Relaxed structures from a DFT study of a free-standing 2.99 nm thick (110) film of TiN (Fm-3m); 20 atomic layers

They can include metastable forms, forms that only their symmetry keeps from distorting, and reference structures, such as a clean host or a free molecule. Many lattices were held, and may come from another functional.

A film (20 N and 20 Ti atoms), relaxed in PBEsol:
40
Lattice="2.9943 0 0 0 4.2346 0 0 0 43.4" pbc="T T F"
N 1.497 0 7.64
Ti 1.497 2.117 7.781
Ti 0 0 8.998
N 0 2.117 9.071
N 1.497 0 10.587
Ti 1.497 2.117 10.567
Ti 0 0 12.079
N 0 2.117 12.057
N 1.497 0 13.537
Ti 1.497 2.117 13.552
Ti 0 0 15.009
N 0 2.117 15.026
N 1.497 0 16.508
Ti 1.497 2.117 16.51
Ti 0 0 17.996
N 0 2.117 17.994
N 1.497 0 19.474
Ti 1.497 2.117 19.469
Ti 0 0 20.955
N 0 2.117 20.957
N 1.497 0 22.443
Ti 1.497 2.117 22.445
Ti 0 0 23.931
N 0 2.117 23.926
N 1.497 0 25.406
Ti 1.497 2.117 25.404
Ti 0 0 26.89
N 0 2.117 26.892
N 1.497 0 28.374
Ti 1.497 2.117 28.391
Ti 0 0 29.848
N 0 2.117 29.863
N 1.497 0 31.343
Ti 1.497 2.117 31.321
Ti 0 0 32.833
N 0 2.117 32.813
N 1.497 0 34.329
Ti 1.497 2.117 34.402
Ti 0 0 35.619
N 0 2.117 35.76

A film (20 N and 20 Ti atoms), relaxed in r2SCAN:
40
Lattice="2.9943 0 0 0 4.2346 0 0 0 43.4" pbc="T T F"
N 1.497 0 7.489
Ti 1.497 2.117 7.626
Ti 0 0 8.852
N 0 2.117 8.935
Ti 1.497 2.117 10.44
N 1.497 0 10.464
Ti 0 0 11.979
N 0 2.117 11.952
N 1.497 0 13.452
Ti 1.497 2.117 13.466
Ti 0 0 14.934
N 0 2.117 14.955
N 1.497 0 16.454
Ti 1.497 2.117 16.463
Ti 0 0 17.962
N 0 2.117 17.956
Ti 1.497 2.117 19.447
N 1.497 0 19.453
Ti 0 0 20.948
N 0 2.117 20.948
N 1.497 0 22.452
Ti 1.497 2.117 22.452
N 0 2.117 23.947
Ti 0 0 23.953
N 1.497 0 25.444
Ti 1.497 2.117 25.438
Ti 0 0 26.937
N 0 2.117 26.946
N 1.497 0 28.445
Ti 1.497 2.117 28.466
Ti 0 0 29.934
N 0 2.117 29.948
N 1.497 0 31.448
Ti 1.497 2.117 31.421
N 0 2.117 32.935
Ti 0 0 32.96
N 1.497 0 34.465
Ti 1.497 2.117 34.548
Ti 0 0 35.774
N 0 2.117 35.911
